Relaxed surfaces of W2AlSi3 (P3112)

Miller indices refer to the conventional cell with roughly a = 4.7 Å, c = 13.1 Å. A slab's termination, or an adsorbate's site, needn't be the most stable one. Unless it was free, the lattice is the bulk crystal's, which may come from another functional.

A (0001) slab (3 Al, 9 Si and 6 W atoms), relaxed in RPBE with the first 9 atoms held:
18
Lattice="4.7243 0 0 -2.3621 4.0913 0 0 0 25.7469" pbc="T T F"
Si 3.559 0.729 6.026
Si -1.139 3.299 6.058
W 1.21 1.989 6.224
Si 1.161 0.651 8.306
Al 1.232 3.457 8.295
W -1.163 2.057 8.36
W 2.362 0.036 10.523
Si 0 1.339 10.523
Si 2.362 2.789 10.523
Si 3.541 0.665 12.738
W 1.161 2.055 12.722
Al -1.223 3.44 12.73
Si 1.042 0.66 14.938
W 3.483 2.015 14.934
Si 1.217 3.409 14.92
W 2.378 0.075 16.926
Si 2.405 2.746 17.235
Al 0.031 1.434 17.325

A (0001) slab with H added as an adsorbate (9 Al, 1 H, 27 Si and 18 W atoms), relaxed in RPBE with the first 27 atoms held:
55
Lattice="0 8.1827 0 -7.0864 4.0913 0 0 0 25.7469" pbc="T T F"
Al -7.058 5.525 5.929
Al -2.334 5.525 5.929
Al -4.696 9.616 5.929
Si -2.321 2.747 6.019
Si -4.683 6.838 6.019
Si -7.045 10.929 6.019
W -4.712 4.165 6.323
W -7.074 8.257 6.323
W -2.35 8.257 6.323
W -1.24 2.019 8.319
Si -3.507 3.417 8.331
Si -6.041 4.755 8.314
Si -1.317 4.755 8.314
W -3.603 6.11 8.319
Si -5.869 7.509 8.331
Si -1.145 7.509 8.331
Si -3.679 8.846 8.314
W -5.965 10.201 8.319
Si -1.171 0.676 10.523
W -3.567 2.06 10.523
Al -5.956 3.439 10.523
Al -1.232 3.439 10.523
Si -3.533 4.767 10.523
W -5.929 6.151 10.523
W -1.205 6.151 10.523
Al -3.594 7.53 10.523
Si -5.895 8.859 10.523
Si -2.373 2.805 12.73
W -4.729 4.128 12.721
Si -7.077 5.424 12.728
Si -2.357 5.427 12.73
Si -4.745 6.904 12.733
Si -0.016 6.901 12.73
W -7.085 8.23 12.725
W -2.365 8.225 12.721
Si -4.715 9.516 12.729
W -1.156 2.064 14.882
Si -1.201 4.75 14.946
W -3.541 6.155 14.879
Si -3.571 8.838 14.943
W -5.891 10.246 14.874
Al -3.497 3.465 14.955
Si -5.92 4.791 14.958
Al -5.866 7.531 14.982
Al -1.129 7.559 14.955
W -1.149 6.089 17.025
W -3.529 10.179 17.025
Si -1.19 0.743 17.215
Si -1.183 3.313 17.185
Si -3.509 4.838 17.212
W -5.883 6.102 17.172
Si -3.482 7.408 17.187
Si -5.889 8.927 17.215
Si -5.876 11.498 17.17
H -5.887 6.061 18.917

A (0001) slab with H added as an adsorbate (9 Al, 1 H, 27 Si and 18 W atoms), relaxed in RPBE with the first 27 atoms held:
55
Lattice="0 8.1827 0 -7.0864 4.0913 0 0 0 25.7469" pbc="T T F"
Si -1.165 0.729 6.026
Si -3.527 4.821 6.026
Si -5.889 8.912 6.026
Si -1.139 3.299 6.058
Si -3.501 7.39 6.058
Si -5.863 11.481 6.058
W -5.876 6.08 6.224
W -1.152 6.08 6.224
W -3.514 10.171 6.224
Al -3.492 3.457 8.295
Si -5.925 4.743 8.306
Si -1.201 4.743 8.306
Al -5.854 7.548 8.295
Al -1.13 7.548 8.295
Si -3.563 8.834 8.306
W -1.163 2.057 8.36
W -3.525 6.148 8.36
W -5.887 10.24 8.36
Si 0 1.339 10.523
Si -2.362 2.789 10.523
W -4.724 4.127 10.523
W 0 4.127 10.523
Si -2.362 5.43 10.523
Si -4.724 6.881 10.523
Si 0 6.881 10.523
W -2.362 8.218 10.523
Si -4.724 9.521 10.523
Al -5.949 3.441 12.723
Al -1.222 3.435 12.739
Si -3.539 4.754 12.726
W -5.925 6.147 12.725
W -1.203 6.144 12.715
Al -3.586 7.532 12.727
Si -5.908 8.844 12.737
Si -1.184 8.849 12.742
W -3.559 10.234 12.724
Si -3.512 3.418 14.906
Si -6.04 4.747 14.922
Si -1.291 4.753 14.945
W -3.59 6.094 14.912
Si -5.864 7.51 14.936
Si -1.137 7.496 14.922
Si -3.677 8.839 14.938
W -5.954 10.207 14.911
W -1.231 2.017 14.959
W -4.739 4.147 16.923
W -2.357 8.233 16.928
W -0.017 4.08 16.975
Si -2.483 2.697 17.173
Si -4.625 6.793 17.202
Si -7.079 10.87 17.207
Al -2.334 5.482 17.316
Al -4.76 9.544 17.33
Al -7.074 5.455 17.351
H -0.131 2.929 18.397

A (0001) slab (9 Al, 27 Si and 18 W atoms), relaxed in RPBE with the first 27 atoms held:
54
Lattice="0 8.1827 0 -7.0864 4.0913 0 0 0 25.7469" pbc="T T F"
Si -1.165 0.729 6.026
Si -3.527 4.821 6.026
Si -5.889 8.912 6.026
Si -1.139 3.299 6.058
Si -3.501 7.39 6.058
Si -5.863 11.481 6.058
W -5.876 6.08 6.224
W -1.152 6.08 6.224
W -3.514 10.171 6.224
Al -3.492 3.457 8.295
Si -5.925 4.743 8.306
Si -1.201 4.743 8.306
Al -5.854 7.548 8.295
Al -1.13 7.548 8.295
Si -3.563 8.834 8.306
W -1.163 2.057 8.36
W -3.525 6.148 8.36
W -5.887 10.24 8.36
Si 0 1.339 10.523
Si -2.362 2.789 10.523
W -4.724 4.127 10.523
W 0 4.127 10.523
Si -2.362 5.43 10.523
Si -4.724 6.881 10.523
Si 0 6.881 10.523
W -2.362 8.218 10.523
Si -4.724 9.521 10.523
Al -5.946 3.439 12.73
Al -1.222 3.44 12.73
Si -3.544 4.756 12.737
W -5.924 6.146 12.721
W -1.199 6.145 12.72
Al -3.584 7.53 12.73
Si -5.907 8.847 12.738
Si -1.182 8.847 12.738
W -3.562 10.236 12.721
W -1.237 2.015 14.933
Si -3.502 3.408 14.92
Si -6.041 4.752 14.936
Si -1.316 4.751 14.938
W -3.601 6.105 14.933
Si -5.865 7.502 14.919
Si -1.14 7.5 14.92
Si -3.679 8.843 14.938
W -5.961 10.199 14.933
W -4.706 4.162 16.922
W -7.069 8.251 16.925
W -2.345 8.251 16.923
Si -2.319 2.743 17.233
Si -4.685 6.837 17.23
Si -7.046 10.924 17.234
Al -7.051 5.517 17.325
Al -2.328 5.52 17.326
Al -4.689 9.612 17.324

A (0001) slab with Cl added as an adsorbate (9 Al, 1 Cl, 27 Si and 18 W atoms), relaxed in RPBE with the first 27 atoms held:
55
Lattice="0 8.1827 0 -7.0864 4.0913 0 0 0 25.7469" pbc="T T F"
Al -7.058 5.525 5.929
Al -2.334 5.525 5.929
Al -4.696 9.616 5.929
Si -2.321 2.747 6.019
Si -4.683 6.838 6.019
Si -7.045 10.929 6.019
W -4.712 4.165 6.323
W -7.074 8.257 6.323
W -2.35 8.257 6.323
W -1.24 2.019 8.319
Si -3.507 3.417 8.331
Si -6.041 4.755 8.314
Si -1.317 4.755 8.314
W -3.603 6.11 8.319
Si -5.869 7.509 8.331
Si -1.145 7.509 8.331
Si -3.679 8.846 8.314
W -5.965 10.201 8.319
Si -1.171 0.676 10.523
W -3.567 2.06 10.523
Al -5.956 3.439 10.523
Al -1.232 3.439 10.523
Si -3.533 4.767 10.523
W -5.929 6.151 10.523
W -1.205 6.151 10.523
Al -3.594 7.53 10.523
Si -5.895 8.859 10.523
Si -2.369 2.802 12.726
W -4.731 4.131 12.721
Si -7.074 5.426 12.728
Si -2.363 5.431 12.725
Si -4.75 6.906 12.739
Si -0.015 6.901 12.725
W -7.081 8.228 12.732
W -2.366 8.227 12.723
Si -4.718 9.519 12.722
W -1.153 2.066 14.883
Al -3.497 3.46 14.94
Si -1.202 4.758 14.935
W -3.543 6.151 14.882
Al -1.126 7.557 14.944
Si -3.578 8.844 14.933
W -5.889 10.247 14.873
Si -5.916 4.8 14.972
Al -5.87 7.524 15.021
W -1.157 6.093 17.024
W -3.528 10.181 17.02
Si -1.229 3.358 17.143
Si -3.442 7.447 17.147
Si -5.877 11.513 17.148
Si -1.219 0.721 17.185
Si -3.485 4.807 17.178
Si -5.894 8.971 17.214
W -5.891 6.091 17.29
Cl -5.889 6.141 19.626

A (0001) slab with Cl added as an adsorbate (9 Al, 1 Cl, 27 Si and 18 W atoms), relaxed in RPBE with the first 27 atoms held:
55
Lattice="0 8.1827 0 -7.0864 4.0913 0 0 0 25.7469" pbc="T T F"
Si -1.165 0.729 6.026
Si -3.527 4.821 6.026
Si -5.889 8.912 6.026
Si -1.139 3.299 6.058
Si -3.501 7.39 6.058
Si -5.863 11.481 6.058
W -5.876 6.08 6.224
W -1.152 6.08 6.224
W -3.514 10.171 6.224
Al -3.492 3.457 8.295
Si -5.925 4.743 8.306
Si -1.201 4.743 8.306
Al -5.854 7.548 8.295
Al -1.13 7.548 8.295
Si -3.563 8.834 8.306
W -1.163 2.057 8.36
W -3.525 6.148 8.36
W -5.887 10.24 8.36
Si 0 1.339 10.523
Si -2.362 2.789 10.523
W -4.724 4.127 10.523
W 0 4.127 10.523
Si -2.362 5.43 10.523
Si -4.724 6.881 10.523
Si 0 6.881 10.523
W -2.362 8.218 10.523
Si -4.724 9.521 10.523
W -3.562 2.062 12.721
Al -1.231 3.445 12.721
Al -5.954 3.457 12.734
Si -3.541 4.747 12.736
W -5.932 6.149 12.716
W -1.201 6.15 12.722
Al -3.592 7.531 12.723
Si -5.901 8.859 12.73
Si -1.174 8.854 12.727
W -1.216 2.025 14.901
Si -1.306 4.74 14.927
W -3.588 6.107 14.908
Si -5.859 7.504 14.908
Si -1.126 7.518 14.909
Si -3.656 8.848 14.923
W -5.936 10.217 14.909
Si -3.535 3.426 14.979
Si -5.973 4.746 14.988
W -7.083 8.204 16.928
W -2.359 8.202 16.929
Si -2.267 2.681 17.203
W -4.729 4.1 17.186
Si -0.024 6.756 17.169
Si -4.676 6.867 17.162
Al 0 1.393 17.291
Al -2.328 5.494 17.273
Al -4.716 9.522 17.275
Cl -4.684 4.079 19.55

A (0001) slab with Cl added as an adsorbate (9 Al, 1 Cl, 27 Si and 18 W atoms), relaxed in RPBE with the first 27 atoms held:
55
Lattice="0 8.1827 0 -7.0864 4.0913 0 0 0 25.7469" pbc="T T F"
Si -1.165 0.729 6.026
Si -3.527 4.821 6.026
Si -5.889 8.912 6.026
Si -1.139 3.299 6.058
Si -3.501 7.39 6.058
Si -5.863 11.481 6.058
W -5.876 6.08 6.224
W -1.152 6.08 6.224
W -3.514 10.171 6.224
Al -3.492 3.457 8.295
Si -5.925 4.743 8.306
Si -1.201 4.743 8.306
Al -5.854 7.548 8.295
Al -1.13 7.548 8.295
Si -3.563 8.834 8.306
W -1.163 2.057 8.36
W -3.525 6.148 8.36
W -5.887 10.24 8.36
Si 0 1.339 10.523
Si -2.362 2.789 10.523
W -4.724 4.127 10.523
W 0 4.127 10.523
Si -2.362 5.43 10.523
Si -4.724 6.881 10.523
Si 0 6.881 10.523
W -2.362 8.218 10.523
Si -4.724 9.521 10.523
Al -5.952 3.442 12.728
Al -1.223 3.438 12.746
Si -3.54 4.758 12.713
W -5.928 6.149 12.724
W -1.204 6.147 12.721
Al -3.59 7.537 12.723
Si -5.91 8.845 12.739
Si -1.188 8.859 12.747
W -3.562 10.238 12.725
Si -3.526 3.431 14.882
Si -6.05 4.757 14.927
W -3.594 6.096 14.896
Si -5.87 7.512 14.938
Si -1.143 7.504 14.924
Si -3.684 8.84 14.931
W -5.97 10.198 14.926
W -1.219 2.026 14.987
Si -1.302 4.758 14.95
W -4.751 4.119 16.912
W -2.384 8.208 16.924
W -0.008 4.111 16.98
Si -2.568 2.678 17.105
Si -4.657 6.775 17.163
Si -0.006 6.791 17.217
Al -2.355 5.477 17.292
Al -4.77 9.526 17.337
Al -7.07 5.397 17.417
Cl -0.218 2.88 19.235

A (2-1-12) slab with H added as an adsorbate (12 Al, 1 H, 36 Si and 24 W atoms), relaxed in RPBE with the first 36 atoms held:
73
Lattice="8.1827 0 0 0 14.0278 0 0 0 22.2492" pbc="T T F"
Al 3.299 4.525 5.977
Si 0.589 4.506 6.24
Si 7.409 11.534 6.227
Al 5.659 9.095 6.262
Si 4.641 11.535 6.262
Si 1.658 2.153 6.432
W 6.111 4.565 6.443
Si 6.839 2.034 6.49
Si 2.681 8.969 6.504
W 1.968 11.433 6.464
Al 3.367 13.702 6.595
W 4.253 2.158 6.688
Si 4.624 6.676 6.658
Si 7.538 6.699 6.69
W 0.11 9.189 6.702
Si 0.651 13.561 6.844
W 1.967 6.607 6.963
W 6.102 13.628 6.95
Al 7.544 3.707 8.415
W 2.046 3.759 8.444
Si 3.429 10.737 8.375
Si 4.702 3.744 8.503
W 6.101 10.717 8.464
Si 0.612 10.743 8.589
W 0.135 1.256 8.699
Si 2.862 1.26 8.699
W 4.157 8.288 8.692
Si 6.899 8.283 8.697
Si 5.486 1.292 8.785
Al 1.385 8.302 8.833
W 6.083 5.839 8.943
Si 0.596 5.871 9.029
Si 4.728 12.873 9.04
Si 3.356 5.877 9.084
W 2.05 12.839 9.108
Al 7.469 12.862 9.123
Al 3.381 2.923 10.627
W 6.141 2.947 10.645
Si 0.641 2.908 10.709
Si 4.689 9.932 10.72
Si 7.453 9.922 10.664
W 2.005 9.952 10.729
Al 5.475 7.491 10.913
Si 1.403 0.455 10.976
W 4.232 0.497 11.044
Si 6.96 0.499 11.054
W 0.063 7.508 11.069
Si 2.806 7.513 11.056
Si 4.701 5.05 11.164
Si 0.608 12.016 11.247
W 2.008 5.07 11.284
W 6.138 12.046 11.304
Si 7.519 5.053 11.368
Al 3.432 12.072 11.381
W 2.018 2.17 12.802
W 6.059 9.191 12.783
Si 4.741 2.218 12.913
W 4.204 6.622 13.048
Si 3.429 9.133 12.999
Si 0.571 9.178 13.034
W 0.185 13.614 13.066
Al 7.464 2.083 13.154
W 6.057 4.355 13.281
Si 6.777 6.824 13.251
Si 5.752 13.635 13.334
Si 2.775 13.787 13.295
Si 0.55 4.26 13.486
Si 3.322 4.265 13.514
Al 1.565 6.709 13.463
W 2.024 11.275 13.47
Si 4.688 11.294 13.527
Al 7.378 11.267 13.801
H 2.328 10.707 15.093

A (2-1-12) slab with H added as an adsorbate (12 Al, 1 H, 36 Si and 24 W atoms), relaxed in RPBE with the first 36 atoms held:
73
Lattice="8.1827 0 0 0 14.0278 0 0 0 22.2492" pbc="T T F"
Al 3.299 4.525 5.977
Si 0.589 4.506 6.24
Si 7.409 11.534 6.227
Al 5.659 9.095 6.262
Si 4.641 11.535 6.262
Si 1.658 2.153 6.432
W 6.111 4.565 6.443
Si 6.839 2.034 6.49
Si 2.681 8.969 6.504
W 1.968 11.433 6.464
Al 3.367 13.702 6.595
W 4.253 2.158 6.688
Si 4.624 6.676 6.658
Si 7.538 6.699 6.69
W 0.11 9.189 6.702
Si 0.651 13.561 6.844
W 1.967 6.607 6.963
W 6.102 13.628 6.95
Al 7.544 3.707 8.415
W 2.046 3.759 8.444
Si 3.429 10.737 8.375
Si 4.702 3.744 8.503
W 6.101 10.717 8.464
Si 0.612 10.743 8.589
W 0.135 1.256 8.699
Si 2.862 1.26 8.699
W 4.157 8.288 8.692
Si 6.899 8.283 8.697
Si 5.486 1.292 8.785
Al 1.385 8.302 8.833
W 6.083 5.839 8.943
Si 0.596 5.871 9.029
Si 4.728 12.873 9.04
Si 3.356 5.877 9.084
W 2.05 12.839 9.108
Al 7.469 12.862 9.123
Al 3.372 2.922 10.628
W 6.134 2.955 10.638
Si 0.631 2.908 10.715
Si 4.689 9.905 10.724
Si 7.447 9.899 10.667
W 1.986 9.944 10.832
Al 5.482 7.469 10.926
Si 1.389 0.461 10.961
W 4.224 0.502 11.048
Si 6.948 0.502 11.054
Si 4.684 5.035 11.144
W 0.07 7.487 11.054
Si 2.811 7.499 11.059
Si 0.603 12.044 11.244
W 2.006 5.076 11.269
W 6.135 12.024 11.3
Al 3.456 12.077 11.324
Si 7.515 5.04 11.407
W 2.007 2.149 12.8
W 6.061 9.171 12.791
Si 4.733 2.227 12.902
W 4.223 6.569 13.056
Si 0.518 9.077 13.118
Si 3.457 9.063 13.077
W 0.157 13.633 13.061
Al 7.444 2.094 13.174
Si 6.799 6.815 13.269
W 2.024 11.193 13.283
Si 5.748 13.631 13.317
Si 2.745 13.74 13.254
W 6.045 4.345 13.389
Si 0.574 4.262 13.486
Si 3.27 4.258 13.522
Al 1.575 6.681 13.509
Si 4.681 11.273 13.503
Al 7.395 11.257 13.759
H 6.34 3.872 15.051

A (2-1-12) slab with Cl added as an adsorbate (12 Al, 1 Cl, 36 Si and 24 W atoms), relaxed in RPBE with the first 36 atoms held:
73
Lattice="8.1827 0 0 0 14.0278 0 0 0 22.2492" pbc="T T F"
Al 3.299 4.525 5.977
Si 0.589 4.506 6.24
Si 7.409 11.534 6.227
Al 5.659 9.095 6.262
Si 4.641 11.535 6.262
Si 1.658 2.153 6.432
W 6.111 4.565 6.443
Si 6.839 2.034 6.49
Si 2.681 8.969 6.504
W 1.968 11.433 6.464
Al 3.367 13.702 6.595
W 4.253 2.158 6.688
Si 4.624 6.676 6.658
Si 7.538 6.699 6.69
W 0.11 9.189 6.702
Si 0.651 13.561 6.844
W 1.967 6.607 6.963
W 6.102 13.628 6.95
Al 7.544 3.707 8.415
W 2.046 3.759 8.444
Si 3.429 10.737 8.375
Si 4.702 3.744 8.503
W 6.101 10.717 8.464
Si 0.612 10.743 8.589
W 0.135 1.256 8.699
Si 2.862 1.26 8.699
W 4.157 8.288 8.692
Si 6.899 8.283 8.697
Si 5.486 1.292 8.785
Al 1.385 8.302 8.833
W 6.083 5.839 8.943
Si 0.596 5.871 9.029
Si 4.728 12.873 9.04
Si 3.356 5.877 9.084
W 2.05 12.839 9.108
Al 7.469 12.862 9.123
Al 3.38 2.923 10.624
W 6.14 2.954 10.64
Si 0.64 2.912 10.706
Si 4.689 9.932 10.711
Si 7.468 9.928 10.659
W 2.011 9.955 10.725
Al 5.478 7.489 10.909
Si 1.396 0.453 10.976
W 4.221 0.489 11.048
Si 2.808 7.508 11.047
Si 6.955 0.502 11.05
W 0.066 7.506 11.072
Si 4.699 5.05 11.164
W 2.008 5.073 11.284
Si 0.628 12.011 11.282
W 6.134 12.034 11.294
Si 7.518 5.054 11.371
Al 3.416 12.066 11.399
W 2.015 2.185 12.795
W 6.068 9.192 12.769
Si 4.733 2.235 12.902
W 4.21 6.624 13.047
Si 3.437 9.131 12.965
Si 0.588 9.194 13.008
W 0.151 13.634 13.062
Al 7.46 2.097 13.151
W 6.051 4.364 13.283
Si 6.784 6.825 13.254
Si 5.738 13.645 13.305
Si 2.742 13.778 13.267
Si 0.552 4.264 13.491
Si 3.318 4.271 13.515
Al 1.567 6.718 13.46
Si 4.73 11.294 13.494
W 2.057 11.245 13.604
Al 7.371 11.288 13.762
Cl 2.152 10.975 15.919

A (2-1-12) slab with Cl added as an adsorbate (12 Al, 1 Cl, 36 Si and 24 W atoms), relaxed in RPBE with the first 36 atoms held:
73
Lattice="8.1827 0 0 0 14.0278 0 0 0 22.2492" pbc="T T F"
Al 3.299 4.525 5.977
Si 0.589 4.506 6.24
Si 7.409 11.534 6.227
Al 5.659 9.095 6.262
Si 4.641 11.535 6.262
Si 1.658 2.153 6.432
W 6.111 4.565 6.443
Si 6.839 2.034 6.49
Si 2.681 8.969 6.504
W 1.968 11.433 6.464
Al 3.367 13.702 6.595
W 4.253 2.158 6.688
Si 4.624 6.676 6.658
Si 7.538 6.699 6.69
W 0.11 9.189 6.702
Si 0.651 13.561 6.844
W 1.967 6.607 6.963
W 6.102 13.628 6.95
Al 7.544 3.707 8.415
W 2.046 3.759 8.444
Si 3.429 10.737 8.375
Si 4.702 3.744 8.503
W 6.101 10.717 8.464
Si 0.612 10.743 8.589
W 0.135 1.256 8.699
Si 2.862 1.26 8.699
W 4.157 8.288 8.692
Si 6.899 8.283 8.697
Si 5.486 1.292 8.785
Al 1.385 8.302 8.833
W 6.083 5.839 8.943
Si 0.596 5.871 9.029
Si 4.728 12.873 9.04
Si 3.356 5.877 9.084
W 2.05 12.839 9.108
Al 7.469 12.862 9.123
Al 3.383 2.927 10.626
W 6.14 2.961 10.637
Si 0.631 2.91 10.708
Si 4.688 9.911 10.72
Si 7.449 9.902 10.666
W 1.987 9.949 10.818
Al 5.467 7.473 10.92
Si 1.391 0.461 10.956
W 4.224 0.502 11.047
Si 6.947 0.499 11.044
W 0.059 7.483 11.05
Si 2.803 7.501 11.057
Si 4.709 5.026 11.182
Si 0.606 12.044 11.246
W 2.002 5.07 11.264
W 6.133 12.029 11.297
Al 3.453 12.08 11.329
Si 7.504 5.041 11.433
W 2.01 2.145 12.789
W 6.062 9.184 12.78
Si 4.739 2.241 12.903
W 4.193 6.591 13.047
Al 7.46 2.099 13.105
Si 0.514 9.097 13.102
Si 3.455 9.075 13.067
W 0.162 13.635 13.057
Si 6.789 6.817 13.234
W 2.021 11.207 13.294
Si 5.749 13.641 13.318
Si 2.753 13.742 13.261
Si 0.61 4.264 13.485
Si 3.245 4.282 13.502
W 6.055 4.338 13.51
Al 1.549 6.691 13.496
Si 4.682 11.276 13.504
Al 7.388 11.268 13.761
Cl 6.086 4.147 15.844

A (2-1-12) slab (12 Al, 36 Si and 24 W atoms), relaxed in RPBE with the first 36 atoms held:
72
Lattice="8.1827 0 0 0 14.0278 0 0 0 22.2492" pbc="T T F"
Al 3.299 4.525 5.977
Si 0.589 4.506 6.24
Si 7.409 11.534 6.227
Al 5.659 9.095 6.262
Si 4.641 11.535 6.262
Si 1.658 2.153 6.432
W 6.111 4.565 6.443
Si 6.839 2.034 6.49
Si 2.681 8.969 6.504
W 1.968 11.433 6.464
Al 3.367 13.702 6.595
W 4.253 2.158 6.688
Si 4.624 6.676 6.658
Si 7.538 6.699 6.69
W 0.11 9.189 6.702
Si 0.651 13.561 6.844
W 1.967 6.607 6.963
W 6.102 13.628 6.95
Al 7.544 3.707 8.415
W 2.046 3.759 8.444
Si 3.429 10.737 8.375
Si 4.702 3.744 8.503
W 6.101 10.717 8.464
Si 0.612 10.743 8.589
W 0.135 1.256 8.699
Si 2.862 1.26 8.699
W 4.157 8.288 8.692
Si 6.899 8.283 8.697
Si 5.486 1.292 8.785
Al 1.385 8.302 8.833
W 6.083 5.839 8.943
Si 0.596 5.871 9.029
Si 4.728 12.873 9.04
Si 3.356 5.877 9.084
W 2.05 12.839 9.108
Al 7.469 12.862 9.123
Al 3.378 2.926 10.625
W 6.139 2.95 10.64
Si 0.636 2.915 10.709
Si 4.69 9.922 10.719
Si 7.451 9.916 10.667
W 1.999 9.95 10.783
Al 5.477 7.488 10.916
Si 1.394 0.468 10.962
W 4.229 0.503 11.049
Si 6.953 0.502 11.048
Si 2.809 7.507 11.048
W 0.067 7.505 11.064
Si 4.702 5.047 11.163
Si 0.618 12.041 11.246
W 2.009 5.07 11.285
W 6.141 12.035 11.309
Al 3.447 12.08 11.34
Si 7.518 5.054 11.373
W 2.01 2.159 12.798
W 6.061 9.185 12.786
Si 4.743 2.226 12.907
W 4.199 6.607 13.046
Si 3.441 9.098 13.037
Si 0.546 9.138 13.072
W 0.165 13.632 13.058
Al 7.458 2.087 13.153
W 6.059 4.355 13.286
Si 6.771 6.82 13.253
W 2.02 11.24 13.322
Si 5.751 13.641 13.319
Si 2.754 13.761 13.268
Si 0.55 4.253 13.484
Si 3.318 4.257 13.52
Al 1.566 6.697 13.474
Si 4.681 11.285 13.509
Al 7.393 11.265 13.781
